Relaxed surfaces of CaAs6In5SrLa (P3m1)

Miller indices refer to the conventional cell with roughly a = 4.2 Å, c = 25.0 Å. A slab's termination, or an adsorbate's site, needn't be the most stable one. Unless it was free, the lattice is the bulk crystal's, which may come from another functional.

A (11-20) slab with N added as an adsorbate (24 As, 4 Ca, 20 In, 4 La, 1 N and 4 Sr atoms, net moment 1 μB), relaxed in RPBE with the first 28 atoms held:
57
Lattice="7.5521 0 0 0 25.5217 0 0 0 22.1803" pbc="T T F"
As 2.444 15.04 6.21
As 2.31 7.32 6.497
As 5.132 11.228 6.482
As 0.304 20.148 6.486
As 5.104 23.621 6.533
As 2.27 1.662 6.584
Sr 7.481 9.184 6.717
La 2.746 22.003 6.735
In 5.688 18.716 6.896
In 2.97 12.601 7.045
In 4.788 15.982 6.961
Ca 7.428 25.453 6.954
In 4.405 3.043 7.124
In 4.426 5.904 7.118
In 1.115 3.081 8.587
In 1.135 5.978 8.577
Sr 3.728 9.208 8.599
In 6.303 12.304 8.626
In 1.405 15.969 8.588
In 1.449 18.84 8.572
La 6.417 22.002 8.612
Ca 3.778 25.369 8.62
As 6.187 7.2 8.745
As 1.292 11.269 8.717
As 3.975 20.003 8.718
As 1.372 23.61 8.725
As 6.159 1.896 8.809
As 6.412 14.983 8.836
As 2.645 14.978 10.835
As 2.419 1.868 10.887
As 2.432 7.185 10.937
As 5.08 11.268 10.965
As 0.19 19.986 10.973
As 5.099 23.671 10.979
In 4.953 3.033 11.114
In 4.93 5.951 11.121
Sr 7.515 9.2 11.081
In 2.537 12.302 11.054
In 5.178 15.998 11.089
In 5.199 18.88 11.14
La 2.575 22.05 11.083
Ca 0.092 25.264 11.053
N 1.013 23.317 12.266
In 0.703 3.041 12.573
In 0.672 5.903 12.572
In 6.762 12.615 12.627
In 1.034 15.996 12.708
Ca 3.73 0.007 12.804
In 1.947 18.722 12.779
Sr 3.72 9.189 12.962
La 6.675 22.167 12.964
As 6.171 1.593 13.114
As 6.1 7.309 13.189
As 1.36 11.218 13.191
As 4.054 20.22 13.22
As 6.238 15.056 13.454
As 1.241 24.06 14.013

A (11-20) slab with N added as an adsorbate (24 As, 4 Ca, 20 In, 4 La, 1 N and 4 Sr atoms, net moment 0.3 μB), relaxed in RPBE with the first 28 atoms held:
57
Lattice="7.5521 0 0 0 25.5217 0 0 0 22.1803" pbc="T T F"
As 2.444 15.04 6.21
As 2.31 7.32 6.497
As 5.132 11.228 6.482
As 0.304 20.148 6.486
As 5.104 23.621 6.533
As 2.27 1.662 6.584
Sr 7.481 9.184 6.717
La 2.746 22.003 6.735
In 5.688 18.716 6.896
In 2.97 12.601 7.045
In 4.788 15.982 6.961
Ca 7.428 25.453 6.954
In 4.405 3.043 7.124
In 4.426 5.904 7.118
In 1.115 3.081 8.587
In 1.135 5.978 8.577
Sr 3.728 9.208 8.599
In 6.303 12.304 8.626
In 1.405 15.969 8.588
In 1.449 18.84 8.572
La 6.417 22.002 8.612
Ca 3.778 25.369 8.62
As 6.187 7.2 8.745
As 1.292 11.269 8.717
As 3.975 20.003 8.718
As 1.372 23.61 8.725
As 6.159 1.896 8.809
As 6.412 14.983 8.836
As 2.427 1.84 10.941
As 2.431 7.173 10.94
As 2.593 14.995 10.862
As 5.204 23.703 10.897
Ca 0.016 25.428 10.898
As 5.067 11.276 10.968
As 0.091 19.964 10.962
La 2.767 21.912 11.017
In 4.952 3.031 11.136
In 4.933 5.953 11.121
Sr 7.512 9.222 11.081
In 2.519 12.316 11.071
In 5.138 15.943 11.146
In 4.941 18.937 11.233
In 0.703 3.05 12.605
In 0.676 5.915 12.586
N 4.309 20.842 12.606
In 6.725 12.595 12.692
In 1.02 16.048 12.772
Ca 3.774 25.409 12.779
La 6.329 21.891 12.898
Sr 3.718 9.208 12.965
In 1.775 18.897 12.975
As 6.181 1.558 13.104
As 6.098 7.309 13.185
As 1.348 11.208 13.205
As 6.21 15.038 13.504
As 1.712 23.219 13.533
As 3.103 21.136 14.099

A (11-20) slab (24 As, 4 Ca, 20 In, 4 La and 4 Sr atoms), relaxed in RPBE with the first 28 atoms held:
56
Lattice="7.5521 0 0 0 25.5217 0 0 0 22.1803" pbc="T T F"
As 2.444 15.04 6.21
As 2.31 7.32 6.497
As 5.132 11.228 6.482
As 0.304 20.148 6.486
As 5.104 23.621 6.533
As 2.27 1.662 6.584
Sr 7.481 9.184 6.717
La 2.746 22.003 6.735
In 5.688 18.716 6.896
In 2.97 12.601 7.045
In 4.788 15.982 6.961
Ca 7.428 25.453 6.954
In 4.405 3.043 7.124
In 4.426 5.904 7.118
In 1.115 3.081 8.587
In 1.135 5.978 8.577
Sr 3.728 9.208 8.599
In 6.303 12.304 8.626
In 1.405 15.969 8.588
In 1.449 18.84 8.572
La 6.417 22.002 8.612
Ca 3.778 25.369 8.62
As 6.187 7.2 8.745
As 1.292 11.269 8.717
As 3.975 20.003 8.718
As 1.372 23.61 8.725
As 6.159 1.896 8.809
As 6.412 14.983 8.836
As 2.636 14.979 10.841
As 2.384 1.899 10.872
As 2.412 7.197 10.936
As 5.068 11.269 10.963
As 0.198 20.002 10.964
As 5.147 23.611 10.956
In 4.893 3.08 11.098
In 4.916 5.978 11.106
Sr 7.505 9.205 11.082
In 2.526 12.301 11.055
In 5.18 15.967 11.092
In 5.226 18.838 11.11
La 2.641 22 11.069
Ca 0.004 25.371 11.056
In 0.631 3.043 12.56
In 0.65 5.904 12.563
In 6.747 12.604 12.633
In 1.014 15.981 12.716
Ca 3.649 25.454 12.726
In 1.912 18.715 12.781
La 6.522 22.004 12.945
Sr 3.705 9.186 12.964
As 6.052 1.656 13.095
As 1.328 23.623 13.147
As 6.087 7.322 13.187
As 1.352 11.223 13.196
As 4.08 20.147 13.196
As 6.222 15.043 13.469
